Relaxed surfaces of Ca6La6ScHf6Ga12SbO48 (R-3)

Miller indices refer to the conventional cell with roughly a = 18.0 Å, c = 11.1 Å. A slab's termination, or an adsorbate's site, needn't be the most stable one. Unless it was free, the lattice is the bulk crystal's, which may come from another functional.

A (10-11) slab (12 Ca, 24 Ga, 12 Hf, 12 La, 96 O, 2 Sb and 2 Sc atoms), relaxed in r2SCAN with the first 84 atoms held:
160
Lattice="11.1357 0 0 -3.7607 10.4815 0 0 0 33.6113" pbc="T T F"
O -1.313 4.482 12.127
O 3.289 6.24 12.114
O 1.383 0.034 12.321
O 4.409 0.187 12.281
Ga 6.58 7.284 12.821
La 2.877 2.068 12.868
Ga 6.561 3.354 12.864
O 4.762 3.834 12.893
O 8.362 6.829 12.867
Ca -0.919 8.633 12.863
O 9.89 1.455 13.062
O 3.199 9.226 13.059
O 6.907 1.586 13.232
O 6.229 9.073 13.197
O -0.082 6.513 13.738
O 2 4.212 13.785
Hf 0.073 0.104 13.954
Hf 5.641 0.104 13.954
Hf -1.807 5.345 13.954
Sc 3.761 5.345 13.954
O 5.521 6.478 14.123
O 7.604 4.176 14.17
O 1.293 1.617 14.711
O 0.614 9.104 14.676
O 4.323 1.464 14.849
O -2.369 9.235 14.846
Ca 8.441 2.056 15.045
O -0.84 3.861 15.041
O 2.759 6.855 15.015
Ga 0.96 7.336 15.044
La 4.645 8.622 15.04
Ga 0.941 3.406 15.087
O 6.873 0.021 15.628
O 9.899 0.174 15.587
O 4.233 4.45 15.794
O 8.835 6.207 15.781
Ca 2.88 0.056 16.227
Ga 4.634 2.683 16.223
La 6.547 5.29 16.175
Ga -2.713 7.984 16.154
O 6.598 7.76 16.457
O 6.436 2.867 16.649
O 1.363 3.888 16.836
O 0.525 6.806 16.775
Ga 10.226 0.799 17.307
O 9.165 2.305 17.332
Ca -0.915 4.603 17.344
La 2.769 5.928 17.327
O 3.67 8.327 17.308
Ga 2.701 9.917 17.347
O 3.604 1.946 17.556
O -1.731 8.683 17.569
O 0.902 1.012 17.68
O 0.925 9.646 17.755
O 5.076 5.72 18.23
O 7.956 4.694 18.255
Hf 1.88 2.672 18.462
Hf 7.448 2.672 18.462
Hf 0 7.913 18.462
Sb 5.568 7.913 18.462
O 6.94 0.651 18.669
O 6.06 10.106 18.695
O 2.859 4.332 19.244
O -0.925 6.18 19.169
O 0.157 3.399 19.368
O 1.731 7.143 19.355
Ca 4.676 0.741 19.58
O 5.731 3.04 19.592
Ga 4.671 4.546 19.617
Ga 8.435 5.909 19.578
O 7.466 7.499 19.616
La -2.769 9.898 19.598
O 2.397 1.457 20.088
O -0.525 9.02 20.15
O 8.46 2.478 20.275
O 4.538 8.066 20.467
La 8.35 0.055 20.749
Ga -0.873 2.662 20.702
Ca 0.881 5.288 20.698
Ga 2.713 7.842 20.77
O 10.664 0.895 21.13
O 2.301 9.619 21.144
O 4.997 5.171 21.337
O 8.023 5.323 21.297
O 5.052 9.666 8.041
O 0.069 3.12 8.184
O 1.611 7.691 8.208
La 10.243 0.836 8.478
O 4.478 6.548 8.649
Ca 2.861 9.703 8.581
O 8.52 4.344 8.74
Ga -0.855 4.511 8.74
Ga 2.719 6.392 8.673
O 7.432 7.573 8.724
O 5.683 3.57 8.894
O 1.312 0.696 9.292
Sb 2.016 2.627 9.252
Hf 5.723 8.096 9.313
O 0.637 9.988 9.305
Hf 7.323 2.979 9.634
O -0.466 6.064 9.558
Hf 0.1 8.099 9.611
O 2.305 4.966 9.687
O 6.58 1.075 10.08
O 9.21 2.001 10.299
O 6.552 9.799 10.331
Ca 8.293 6.308 10.357
O 3.804 8.748 10.36
Ga 4.789 0.805 10.545
La 4.741 4.848 10.515
O 3.629 2.278 10.587
O -1.633 8.466 10.556
Ga -2.77 9.916 10.631
O 0.914 2.946 11.052
O 6.084 6.884 11.06
O 7.032 4.048 11.226
O 1.083 7.787 11.267
Ca 8.426 0.103 11.692
Ga -0.914 2.691 11.713
Ga 2.932 7.993 11.747
La 0.979 5.354 11.807
Ca 6.454 3.279 21.846
O 4.541 1.453 21.883
Ga 2.751 1.913 21.89
La 6.57 7.161 21.898
Ga -1.012 8.508 21.872
O -2.818 8.961 21.934
O -0.476 3.854 22.032
O 2.417 6.589 22.042
O -0.621 6.755 22.223
O 2.44 3.693 22.259
O 7.221 1.162 22.831
O 5.538 9.337 22.808
Hf -1.7 5.145 22.975
Hf 3.622 5.186 23.017
Hf 1.765 10.44 22.975
O -0.014 9.394 23.123
Sc 10.932 0.178 23.201
O 1.651 1.202 23.233
O 7.999 3.812 23.515
Ga 4.314 8.378 23.731
O 5.009 3.857 23.83
O 4.977 6.699 23.804
O 7.966 6.518 23.97
O 2.657 8.827 24.027
O 9.845 1.562 24.234
Ca 0.853 7.091 24.17
Ga 8.08 2.096 24.261
La 1.062 3.433 24.388
O -0.509 5.098 24.53
O 2.332 5.32 24.501
O 5.008 0.66 24.768
Ga -2.452 7.942 24.773
O -3.238 9.556 24.79
Ca 6.65 4.893 24.936
La 2.793 0.071 25.114
Ga 4.919 2.466 25.096
O -0.855 8.129 25.499
O 3.127 2.397 25.601
O 6.764 2.67 25.569

A (10-11) slab (12 Ca, 24 Ga, 12 Hf, 12 La, 96 O, 2 Sb and 2 Sc atoms), relaxed in r2SCAN with the first 84 atoms held:
160
Lattice="11.1357 0 0 -3.7607 10.4815 0 0 0 33.5472" pbc="T T F"
O -1.46 4.274 12.189
O 3.142 6.032 12.175
O 0.502 10.46 12.342
O -2.524 10.308 12.382
La 2.73 1.86 12.93
Ga 6.415 3.146 12.925
O 8.215 6.621 12.928
Ga 6.434 7.076 12.883
Ca -1.066 8.425 12.925
O 4.616 3.626 12.955
O 9.744 1.247 13.123
O 3.052 9.018 13.121
O 6.761 1.378 13.293
O 6.082 8.865 13.258
O 1.854 4.004 13.847
O -0.228 6.305 13.799
Sc 3.614 5.137 14.015
Hf 9.182 5.137 14.015
Hf 1.734 10.377 14.015
Hf 7.302 10.377 14.015
O 7.457 3.968 14.232
O 5.375 6.27 14.184
O 0.468 8.896 14.738
O 1.146 1.409 14.773
O 4.176 1.256 14.91
O -2.515 9.027 14.908
Ca 8.294 1.848 15.106
Ga 0.795 3.198 15.148
O -0.987 3.653 15.103
O 2.613 6.647 15.076
Ga 0.814 7.128 15.106
La 4.498 8.414 15.101
O 5.992 10.447 15.649
O 2.966 10.295 15.689
O 8.688 5.999 15.842
O 4.086 4.242 15.856
La 6.4 5.082 16.237
Ga 8.276 7.776 16.216
Ga 4.487 2.475 16.284
Ca -1.028 10.33 16.288
O 6.452 7.552 16.519
O 6.29 2.659 16.711
O 0.378 6.598 16.836
O 1.217 3.68 16.898
Ga 10.079 0.591 17.369
O 9.019 2.097 17.394
Ca -1.061 4.395 17.406
La 2.622 5.72 17.388
O 3.524 8.119 17.37
Ga 2.555 9.709 17.408
O 3.457 1.738 17.618
O -1.877 8.475 17.631
O 0.755 0.804 17.741
O 0.779 9.438 17.817
O 7.81 4.486 18.317
O 4.93 5.512 18.291
Hf 1.734 2.464 18.524
Hf 7.302 2.464 18.524
Hf -0.146 7.705 18.524
Sb 5.422 7.705 18.524
O 6.794 0.443 18.731
O 5.913 9.898 18.756
O -1.072 5.972 19.231
O 2.713 4.124 19.306
O 0.011 3.191 19.43
O 1.585 6.935 19.417
Ca 4.529 0.533 19.642
Ga 8.288 5.701 19.639
O 5.585 2.832 19.654
Ga 4.525 4.338 19.679
O 7.319 7.291 19.677
La -2.915 9.69 19.659
O 2.251 1.249 20.15
O -0.671 8.812 20.211
O 8.314 2.27 20.337
O 4.391 7.858 20.529
Ga 10.116 2.454 20.763
Ca 0.735 5.08 20.759
Ga 2.567 7.634 20.832
La 4.443 10.328 20.81
O 10.517 0.687 21.192
O 2.155 9.411 21.205
O 4.851 4.963 21.399
O 7.877 5.115 21.358
O 7.77 1.232 7.998
O 5.046 9.108 7.964
La 9.866 0.556 8.305
O 0.121 2.984 8.343
O 1.482 7.36 8.282
Ca 2.9 9.718 8.524
Ga 2.607 6.082 8.711
O 4.352 6.199 8.794
O 5.508 3.246 8.905
O 8.437 4.173 8.869
Ga -0.966 4.32 8.856
O 7.355 7.164 8.861
O 1.144 0.59 9.349
O 0.568 9.773 9.308
Hf 7.228 2.551 9.411
Hf 5.648 7.785 9.361
Sb 1.708 2.461 9.514
O 2.187 4.536 9.671
O -0.503 5.824 9.742
Hf 0.019 7.906 9.661
O 6.435 9.544 10.308
O 6.418 0.844 10.376
O 9.138 1.775 10.358
O 3.726 8.563 10.383
La 4.739 4.517 10.537
Ca 8.147 5.922 10.493
Ga 4.645 0.56 10.589
O 3.4 2.031 10.587
O -1.712 8.328 10.604
Ga -2.92 9.724 10.645
O 6.912 3.692 11.246
O 5.947 6.603 11.181
O 0.768 2.753 11.258
O 0.978 7.608 11.346
Ga 2.852 7.801 11.75
Ca 4.495 10.42 11.676
Ga 10.003 2.489 11.774
La 0.842 5.202 11.861
O 4.459 1.285 21.919
Ga 2.652 1.721 21.909
Ca 6.211 3.063 21.906
La 6.373 6.94 21.887
Ga -1.099 8.32 21.93
O -2.923 8.741 22.029
O 2.238 6.419 22.142
O -0.737 3.62 22.152
O 2.248 3.489 22.284
O -0.791 6.561 22.348
O 7.186 0.955 22.837
O 5.439 9.128 22.893
Hf 3.411 4.981 23.059
Hf 9.237 4.996 23.07
Hf 1.625 10.301 23.075
Sc 7.225 10.31 23.136
O 1.614 0.92 23.233
O -0.084 9.198 23.2
Ga 8.41 1.872 23.804
O 7.787 3.562 23.804
Ga 4.179 8.196 23.795
O 4.79 3.649 23.892
O 4.796 6.493 23.878
O 7.766 6.318 24.043
O 10.028 1.368 24.228
Ca 0.724 6.864 24.25
O 2.557 8.732 24.157
La 0.832 3.171 24.386
O -0.705 4.903 24.604
O 2.166 5.089 24.562
O 4.829 0.756 24.779
Ga -2.563 7.701 24.846
O -3.316 9.33 24.853
Ca 6.252 4.872 24.952
La -1.087 10.339 25.187
Ga 4.411 2.516 25.438
O -0.965 7.89 25.561
O 2.588 2.146 25.693

A (02-21) slab (12 Ca, 24 Ga, 12 Hf, 12 La, 96 O, 2 Sb and 2 Sc atoms), relaxed in r2SCAN with the first 67 atoms held:
160
Lattice="12.8161 0 0 0.1272 12.8155 0 0 0 28.4203" pbc="T T F"
O 11.687 2.735 11.958
O 5.271 3.486 11.99
O 7.882 9.956 11.967
O 9.082 1.174 12.247
O 2.69 5.035 12.185
O 4.149 7.431 12.192
O 10.499 11.457 12.266
Ga 0.144 1.546 12.62
Ca 6.539 1.511 12.586
Hf 3.331 3.108 12.632
Hf 9.739 3.108 12.632
Ga 6.518 4.669 12.643
Ga 0.125 7.847 12.605
La 6.629 7.901 12.632
Sb 3.395 9.515 12.632
Hf 9.803 9.515 12.632
La 0.16 11.129 12.632
Ca 0.123 4.704 12.677
Ga 6.665 11.184 12.658
O 10.397 5.041 13.016
O 9.107 7.574 12.997
O 3.972 1.18 13.079
O 2.641 11.599 13.071
O 1.391 2.729 13.273
O 7.791 3.48 13.305
O 11.724 9.075 13.296
O 5.471 9.963 13.402
O 12.276 0.365 13.886
O 5.876 5.89 13.894
O 0.824 6.703 13.893
O 7.286 12.398 13.896
La 3.347 6.281 14.246
Ga 9.744 6.295 14.193
Ca 9.773 12.716 14.227
Ga 3.384 12.786 14.3
O 10.161 2.462 14.563
O 3.684 3.8 14.577
O 9.405 10.177 14.561
O 2.927 8.766 14.711
O 6.048 1.879 15.208
O 12.597 4.397 15.164
O 6.995 8.279 15.161
O 0.557 10.802 15.162
O 8.475 5.665 15.401
O 11.004 6.966 15.386
O 2.013 0.604 15.502
O 4.653 12.074 15.456
Ca 1.703 3.094 15.816
La 8.094 3.139 15.789
Ga 11.376 3.166 15.785
Hf 0.127 6.344 15.835
Sc 6.535 6.344 15.835
Ga 8.21 9.536 15.803
Hf 0.191 12.751 15.835
Hf 6.599 12.751 15.835
Ga 4.861 3.151 15.868
Ga 1.694 9.521 15.885
La 4.977 9.548 15.882
Ca 11.367 9.593 15.854
O 8.417 0.613 16.214
O 11.057 12.083 16.169
O 2.066 5.721 16.284
O 4.596 7.022 16.27
O 12.513 1.885 16.509
O 6.075 4.408 16.509
O 0.473 8.29 16.507
O 7.022 10.808 16.463
Ga 9.811 6.315 7.618
La 9.835 12.618 7.979
Ca 3.443 6.195 8.056
O 9.33 2.123 8.212
O 3.886 8.504 8.248
O 10.214 10.407 8.232
O 3.023 4.005 8.265
O 0.52 1.865 8.826
O 6.959 4.289 8.824
O 12.582 8.222 8.843
O 6.357 10.73 8.847
O 11.093 5.564 9.002
O 8.559 6.907 9.016
O 4.705 0.684 9.125
O 2.046 11.824 9.15
Ga 1.817 3.146 9.303
Ga 5.105 9.394 9.294
La 1.903 9.506 9.339
Ga 8.149 2.972 9.369
La 11.355 3.052 9.444
Ga 11.368 9.553 9.404
Ca 4.904 3.088 9.477
Ca 8.272 9.508 9.512
Sc 0.373 12.746 9.542
Hf 6.785 6.147 9.591
Hf 12.85 6.351 9.628
Hf 6.48 12.638 9.618
O 10.988 0.471 9.774
O 4.759 5.733 9.793
O 2.071 6.8 9.754
O 8.58 12.143 9.82
O 0.539 4.386 9.969
O 6.334 8.16 10.037
O 12.564 10.802 10.042
O 6.98 1.749 10.076
O 3.932 10.196 10.546
O 2.916 2.456 10.688
O 9.34 3.695 10.655
O 10.201 8.856 10.687
La 3.386 12.767 10.852
Ga 3.402 6.244 10.972
Ca 9.81 6.302 11.013
Ga 9.859 12.736 11.081
O 0.776 0.336 11.389
O 7.346 5.816 11.427
O 12.206 6.621 11.435
O 5.897 12.326 11.444
O 1.284 9.016 11.753
O 3.61 2.458 17.048
O 10.107 3.759 17.026
O 9.422 8.927 17.028
O 2.912 10.3 17.078
Ca 3.288 12.704 17.404
Ga 9.807 12.728 17.438
Ga 3.326 6.397 17.52
La 9.788 6.444 17.633
O 5.811 0.379 17.741
O 12.216 5.793 17.664
O 7.276 6.825 17.744
O 0.905 12.359 17.743
O 5.276 9.232 18.334
O 11.658 10.209 18.409
O 10.413 1.292 18.522
O 7.91 2.463 18.497
O 4.001 5.039 18.53
O 2.668 7.741 18.503
O 9.011 11.559 18.551
O 1.377 3.519 18.678
Sb 9.783 3.102 18.842
Hf 3.364 3.196 18.851
Hf 3.235 9.575 18.912
Hf 9.76 9.612 18.868
Ca 6.716 11.163 18.938
Ga 6.588 8.063 19.045
Ga 6.423 1.527 19.076
Ca 0.177 7.88 19.124
Ga 0.211 11.173 19.142
La 0.07 1.419 19.207
Ga 0.065 4.835 19.168
La 6.431 5.008 19.217
O 10.547 7.835 19.233
O 8.958 4.754 19.303
O 7.857 9.295 19.531
O 4.065 11.395 19.489
O 2.938 1.265 19.631
O 5.27 2.882 19.552
O 11.525 3.475 19.599
O 1.423 9.889 19.626
Ga 4.263 0.183 20.192
O 5.964 6.852 20.207
O 0.557 6.076 20.27
O 12.675 12.462 20.34
O 6.041 0.304 20.444

A (11-20) slab (12 Ca, 24 Ga, 12 Hf, 12 La, 96 O, 2 Sb and 2 Sc atoms), relaxed in r2SCAN with the first 94 atoms held:
160
Lattice="10.9884 0 0 -3.6628 10.5161 0 0 0 34.5599" pbc="T T F"
O 6.079 9.021 12.222
O 9.741 1.43 12.335
O 6.872 1.571 12.294
O 3.209 8.986 12.365
O 4.605 3.753 12.545
La 2.714 1.996 12.597
Ga 6.416 3.344 12.638
O 8.221 6.759 12.556
Ga 6.421 7.236 12.624
La -0.949 8.511 12.581
O -2.416 10.451 13.123
O 4.117 0.041 13.224
O -1.315 4.414 13.262
O 3.129 6.052 13.29
Ga -0.904 2.671 13.68
Ga 2.753 7.801 13.728
La 4.612 10.507 13.744
Ca 0.897 5.264 13.757
O 0.895 2.851 14.127
O 0.942 7.677 14.129
O 6.011 6.726 14.343
O 6.791 3.839 14.372
Ca 4.56 4.638 14.822
Ca 8.223 5.873 14.832
Ga 4.573 0.629 14.932
O 3.571 2.199 14.933
O -1.73 8.356 14.921
Ga -2.758 9.907 14.87
O 9.055 1.94 15.048
O 3.754 8.586 15.088
O 6.384 0.914 15.24
O 6.43 9.609 15.249
O -0.534 5.883 15.748
O 2.348 4.634 15.805
Hf 1.831 2.629 15.988
Hf 7.326 2.629 15.988
Hf 0 7.887 15.988
Hf 5.494 7.887 15.988
O 1.315 0.624 16.171
O 0.534 9.891 16.228
O 8.268 4.344 16.736
O 4.558 6.165 16.726
O 5.596 3.318 16.927
O 7.234 7.189 16.888
O 0.092 3.059 17.043
Ga -0.91 4.629 17.044
Ga 2.758 5.867 17.106
O 1.73 7.418 17.054
Ca 2.766 9.901 17.144
Ca 10.091 0.621 17.154
O 7.86 1.419 17.603
O 4.978 9.048 17.633
O 2.767 2.407 17.849
O -0.942 8.097 17.847
La 6.376 5.267 18.232
Ga -2.753 7.973 18.248
Ca -0.897 10.51 18.219
Ga 4.567 2.587 18.296
O 4.978 0.844 18.714
O -3.129 9.722 18.686
O -0.454 5.217 18.751
O 2.416 5.324 18.853
Ga 8.235 1.915 19.337
O 10.046 1.505 19.43
La 0.949 3.262 19.379
La 0.949 7.263 19.394
Ga 4.567 8.538 19.351
O 2.767 9.015 19.419
O 4.91 3.828 19.64
O 7.779 6.788 19.611
O 7.779 3.687 19.682
O 4.91 6.753 19.754
O 1.73 1.158 20.415
O 0.092 9.387 20.387
Hf 0 0 20.541
Hf 5.494 0 20.541
Sb -1.831 5.258 20.541
Sc 3.663 5.258 20.541
O 7.234 1.129 20.696
O 5.596 9.358 20.668
O 2.416 3.763 21.329
O 2.416 6.688 21.442
O -0.454 6.829 21.401
O -0.454 3.728 21.472
O 4.558 1.501 21.664
Ga 2.758 1.978 21.732
La 6.376 3.253 21.688
La 6.376 7.254 21.704
Ga -0.91 8.602 21.746
O -2.721 9.011 21.653
O 4.91 5.192 22.23
O 7.779 5.299 22.332
O 10.454 0.794 22.397
O 2.348 9.672 22.369
O -1.845 8.755 7.865
O 6.659 3.011 8.779
O 6.365 7.558 8.824
Ga 8.138 7.885 9.092
La -1.037 10.302 9.083
Ga 5.016 2.817 9.375
Ca 6.503 5.354 9.416
O 4.337 4.455 9.661
O 8.638 6.215 9.721
O 9.695 0.08 9.861
O 3.295 10.466 9.88
O 4.074 1.491 10.034
La 8.326 1.903 10.128
La 4.778 8.608 10.063
O -0.913 3.755 10.223
O 2.769 6.761 10.25
O 0.463 8.835 10.339
Ga 1.088 7.179 10.506
O 1.265 1.496 10.582
Ga 0.693 3.191 10.602
O -2.384 9.1 10.579
O 7.436 4.142 11.322
O 5.394 6.411 11.338
Hf 3.703 5.296 11.4
Hf 9.134 5.27 11.401
Sb 1.992 10.491 11.367
Sc 7.276 10.482 11.415
O 1.917 4.109 11.554
O -0.023 6.336 11.653
Ga 2.738 7.935 22.716
Ca 8.216 0.03 22.758
Ga -0.821 2.549 22.847
La 0.986 5.137 22.888
O 8.32 2.384 23.243
O 4.539 8.156 23.229
O 2.274 1.471 23.406
O -0.626 9.065 23.529
Ca -2.704 10.095 23.836
Ga 4.556 4.652 24.014
Ca 4.438 0.719 24.131
O 5.752 3.227 24.056
Ga 8.263 5.885 24.059
O 0.045 3.317 24.243
O 1.857 7.168 24.156
O 7.188 7.417 24.198
O 2.771 4.347 24.277
O -0.931 6.222 24.253
O 5.964 9.899 24.937
O 6.859 0.693 24.962
Hf 7.479 2.698 25.004
Hf 0.213 7.801 25.046
Hf 5.357 7.887 25.009
Hf 2.032 2.569 25.326
O 8.044 4.588 25.336
O 4.808 5.987 25.264
O 0.856 0.871 25.787
O 3.756 1.974 25.777
O 1.061 9.505 25.755
Ga 10.084 0.883 25.858
Ga 2.809 9.73 25.901
Ca -0.637 4.564 26.171
O 8.985 2.182 26.323
Ca 2.564 5.789 26.265
O 3.897 8.41 26.349
O 1.439 3.917 26.649
O 0.45 6.623 26.55

A (10-10) slab (12 Ca, 24 Ga, 12 Hf, 12 La, 96 O, 2 Sb and 2 Sc atoms), relaxed in r2SCAN with the first 60 atoms held:
160
Lattice="10.9884 0 0 0 18.2144 0 0 0 26.1667" pbc="T T F"
O 4.117 1.79 11.618
O 9.741 16.526 11.593
Sc 0 0 11.659
Sb 5.494 0 11.659
O 1.247 1.689 11.725
La 8.275 2.31 11.668
Ca 2.766 6.785 11.665
Hf 0 9.107 11.659
Hf 5.494 9.107 11.659
Ca 8.223 11.43 11.653
La 2.714 15.905 11.65
O 6.872 16.424 11.7
Ga 0.904 3.436 12.268
O 4.197 4.794 12.284
Ca 6.428 5.71 12.274
Ca 0.897 12.495 12.28
O 9.673 13.478 12.283
Ga 6.416 14.717 12.288
O 0.534 7.252 12.453
O 6.011 10.935 12.503
O 10.093 3.815 12.566
O 4.605 14.409 12.573
O 3.754 8.952 12.788
O 9.259 9.234 12.817
O 8.641 6.198 13.127
O 3.129 12.045 13.078
O 1.247 17.313 13.089
O 9.741 0.788 13.154
O 6.872 0.931 13.189
O 6.43 7.985 13.16
O 0.942 10.218 13.164
O 4.117 17.355 13.23
O 7.417 3.653 13.59
Ga 8.23 7.917 13.637
Ga 2.753 10.311 13.574
O 1.933 14.6 13.599
La 2.714 1.147 13.664
La 8.275 17.052 13.655
O 1.933 3.487 13.819
O 7.417 14.716 13.858
O 2.721 6.413 14.078
O 8.221 11.8 14.067
Ga 0.91 6.814 14.202
Ga 6.421 11.353 14.246
Hf 3.663 4.554 14.288
Hf 9.157 4.554 14.288
Hf 3.663 13.661 14.288
Hf 9.157 13.661 14.288
Ga 0.904 15.969 14.33
Ga 6.416 2.293 14.374
O 4.605 2.695 14.498
O 10.093 15.522 14.51
O 10.897 12.606 14.718
O 5.392 5.62 14.757
Ga 10.084 1.19 14.939
La 4.612 7.96 14.912
La 10.039 10.27 14.921
O 10.897 5.454 14.987
O 5.392 12.721 14.977
Ga 4.573 17.01 15.003
O 6.905 3.158 7.852
O 7.696 8.509 8.025
O 1.7 15.303 8.011
O 10.852 9.882 8.077
O 10.068 17.206 8.085
O 4.516 1.064 8.161
O 3.781 8.813 8.266
O 5.591 5.912 8.391
La 0.697 7.935 8.36
La 6.323 10.192 8.383
O 0.067 12.793 8.438
Ga 6.086 1.744 8.52
O 5.797 12.475 8.606
Ga 0.618 16.569 8.595
O 0.864 2.734 8.674
O 0.079 5.708 8.724
O 6.456 15.421 8.705
Hf 7.013 4.762 9.044
Ga 4.375 7.141 8.959
Ga 10.224 11.278 9.02
Hf 1.691 13.566 9.039
O 2.7 6.348 9.108
O 8.381 11.761 9.127
Hf 1.669 4.647 9.193
Hf 7.348 13.51 9.181
Ga 10.194 2.492 9.26
Ga 4.783 15.636 9.255
La 2.755 1.183 9.489
La 8.324 17.052 9.47
O 3.375 3.501 9.561
Ga 2.988 9.983 9.563
O 8.986 14.74 9.582
O 8.996 3.74 9.743
Ga 8.204 8.005 9.674
O 2.52 11.788 9.664
O 3.645 14.368 9.83
O 6.98 0.88 9.881
O 4.197 17.109 10.14
O 1.287 17.425 10.107
O 7.84 6.247 10.221
O 10.007 8.016 10.2
O 9.793 1.022 10.25
O 4.677 10.299 10.254
O 1.726 8.904 10.421
O 7.232 9.338 10.577
O 6.262 3.86 10.66
O 4.847 7.379 10.765
O 0.907 14.333 10.75
O 10.49 10.968 10.887
Ca 4.569 12.458 10.889
Ga 4.452 3.516 11.029
Ca 9.999 5.772 10.983
O 1.277 4.798 11.107
O 6.816 13.379 11.082
Ga 10.052 14.767 11.056
O 0.878 1.14 15.377
O 8.693 8.269 15.379
O 3.059 9.89 15.437
O 6.365 17.072 15.367
O 9.647 2.897 15.505
O 4.163 15.279 15.547
O 0.626 8.176 15.598
O 5.986 10.119 15.612
O 3.663 0.171 15.798
O 9.168 18.038 15.754
O 2.813 12.886 16.049
O 1.198 16.547 16.025
O 6.672 1.678 16.065
O 8.248 5.241 16.054
Ca 1.007 3.348 16.276
O 3.12 4.449 16.264
Ga 0.915 12.65 16.299
O 8.609 13.734 16.284
Ca 6.533 14.905 16.26
Ga 6.382 5.615 16.379
O 0.696 10.833 16.599
O 6.145 7.423 16.666
O 3.14 7.458 16.841
La 4.575 11.521 16.837
Ca 4.492 2.597 16.946
Sc 7.536 8.851 16.919
Sb 1.818 9.166 16.876
O 8.555 10.703 16.92
Ca 10.006 15.64 16.939
Hf 7.57 18.11 16.947
Hf 2.044 0.139 16.965
La 9.956 6.653 17.039
Ga 7.918 12.31 17.143
Ga 2.454 5.857 17.168
Ca 7.927 3.069 17.333
Ca 2.453 15.194 17.328
O 5.987 4.215 17.427
O 0.541 14.006 17.391
O 2.359 1.992 17.525
O 7.875 16.237 17.502
O 6.274 12.737 17.699
O 0.865 5.415 17.773
O 8.692 7.971 18.147
O 8.072 1.119 18.3
O 2.473 17.101 18.331
